Relaxed structures: Zn0.1875Cd0.8125S/In0.125Al0.0625Ga0.8125As on Ge(110)

Each layer is strained to the substrate's lattice, and an alloy is one quasirandom cell.

Bulk In0.125Al0.0625Ga0.8125As, strained in its (110) plane (1 Al, 16 As, 13 Ga and 2 In atoms), relaxed in r2SCAN+rVV10:
32
Lattice="7.9903 0 0 0 11.3 0 0 0 8.1192" pbc="T T T"
As 2.088 9.883 0.917
Ga 4.02 0.023 0.997
In 7.968 0.037 1.006
As 1.998 4.228 1.013
As 5.993 4.208 1.003
Ga 4.008 5.629 0.993
Ga 7.977 5.631 0.996
As 5.905 9.793 1.019
As 3.995 1.405 3.042
As 7.903 6.972 3.045
As 0.001 1.491 3.144
Al 2.016 2.854 3.059
Ga 5.975 2.851 3.062
As 4.08 6.95 3.052
Ga 5.977 8.447 3.064
In 2.009 8.468 3.063
Ga 4.013 0.03 5.091
Ga 7.968 0.033 5.096
As 5.978 4.233 5.088
As 2.011 4.253 5.072
Ga 4.007 5.635 5.09
Ga 7.976 5.633 5.091
As 5.991 9.878 5.077
As 1.994 9.968 5.168
As 7.98 1.514 7.016
As 4.013 1.431 7.105
Ga 2.018 2.859 7.087
Ga 5.978 2.859 7.09
As 3.995 7.034 7.088
As 0 7.055 7.102
Ga 2.011 8.46 7.083
Ga 5.979 8.455 7.09

A superlattice of the two layers (2 Al, 32 As, 26 Cd, 26 Ga, 4 In, 32 S and 6 Zn atoms), relaxed in r2SCAN:
128
Lattice="7.9903 0 0 0 11.3 0 0 0 32.9166" pbc="T T T"
S 1.988 4.293 0.904
S 5.979 4.308 0.919
Zn 3.977 5.632 0.938
Zn 7.983 5.625 0.909
S 6.096 9.832 0.923
Cd 3.98 11.267 0.924
S 1.872 9.826 0.971
Zn 7.981 11.257 0.976
Cd 1.963 2.737 2.936
Cd 6.01 2.74 2.938
S 7.98 1.155 2.979
S 3.989 6.784 2.97
S 7.98 6.752 2.954
Cd 1.974 8.294 2.991
Cd 6.001 8.305 2.955
S 3.988 1.253 3.09
S 1.979 4.011 5.117
S 6 4.012 5.119
S 1.989 9.623 5.136
S 5.992 9.613 5.121
Cd 3.99 5.52 5.175
Cd 7.984 5.54 5.174
Cd 3.994 11.154 5.183
Cd 7.982 11.173 5.171
S 3.992 1.247 7.276
Cd 1.966 2.733 7.286
Cd 6.017 2.732 7.284
Cd 1.979 8.301 7.285
Cd 6.005 8.306 7.284
S 7.986 1.155 7.357
S 3.993 6.787 7.372
S 7.986 6.755 7.384
S 1.999 4.242 9.317
S 5.987 4.242 9.31
Zn 3.993 5.498 9.319
Zn 7.986 5.484 9.345
S 1.882 9.811 9.295
S 6.103 9.801 9.311
Zn 7.983 11.162 9.295
Cd 3.995 11.179 9.384
S 0.003 1.155 11.232
Cd 1.975 2.729 11.343
Cd 6.019 2.724 11.328
S 0.003 6.739 11.309
S 3.999 6.796 11.255
Cd 1.977 8.295 11.295
Cd 6.02 8.299 11.33
S 3.997 1.237 11.494
S 2.005 9.601 13.448
Cd 0.008 11.138 13.406
S 2.005 4.024 13.503
S 6.001 4.042 13.47
Cd 3.997 5.539 13.462
S 6.002 9.599 13.496
Cd 0.013 5.54 13.553
Cd 4.002 11.131 13.601
S 0.011 1.298 15.486
S 4.025 1.232 15.733
Cd 2.028 2.827 15.733
Cd 5.997 2.831 15.676
S 4.014 6.787 15.706
Cd 2.031 8.375 15.661
Cd 5.979 8.407 15.733
S 0.001 6.843 15.756
As 2.097 10.021 17.622
In 7.977 0.142 17.73
Ga 4.021 0.113 17.791
As 2.005 4.35 17.818
As 6.005 4.3 17.785
Ga 4.027 5.684 17.785
Ga 7.978 5.691 17.806
As 5.909 9.935 17.797
As 3.999 1.567 19.781
Al 2.021 3.009 19.842
Ga 5.982 3.002 19.841
As 4.085 7.124 19.768
As 7.911 7.145 19.771
In 2.013 8.649 19.789
Ga 5.987 8.619 19.831
As 0.009 1.644 19.851
Ga 4.017 0.184 21.821
Ga 7.978 0.189 21.821
As 2.014 4.414 21.837
As 5.984 4.398 21.844
Ga 4.009 5.801 21.813
Ga 7.983 5.796 21.816
As 5.998 10.039 21.838
As 2.001 10.121 21.915
As 4.015 1.596 23.826
As 7.984 1.668 23.753
Ga 2.017 3.02 23.84
Ga 5.984 3.021 23.839
As 0.002 7.215 23.827
As 3.999 7.194 23.822
Ga 2.013 8.618 23.834
Ga 5.983 8.615 23.84
Ga 4.018 0.183 25.826
Ga 4.009 5.789 25.85
Ga 7.979 5.795 25.835
As 2.091 10.039 25.791
In 7.969 0.196 25.879
As 1.997 4.39 25.877
As 5.996 4.369 25.868
As 5.903 9.955 25.881
As 3.99 1.561 27.86
Al 2.015 3.012 27.914
Ga 5.968 3.007 27.923
As 4.078 7.096 27.922
As 7.902 7.149 27.867
Ga 5.965 8.608 27.922
As 7.99 1.651 28.027
In 2.017 8.634 27.952
Ga 4.01 0.211 29.913
As 1.994 4.415 29.92
As 5.989 4.391 29.947
Ga 7.972 5.803 29.892
As 5.986 10.05 29.927
Ga 7.96 0.214 30.003
Ga 4.004 5.803 29.984
As 1.99 10.144 30.062
As 3.996 1.628 31.884
Ga 1.963 2.955 31.877
Ga 6.011 2.96 31.909
As 7.984 7.14 31.926
Ga 1.968 8.56 31.918
Ga 6.006 8.551 31.874
As 7.975 1.537 32.046
As 3.986 7.19 31.99
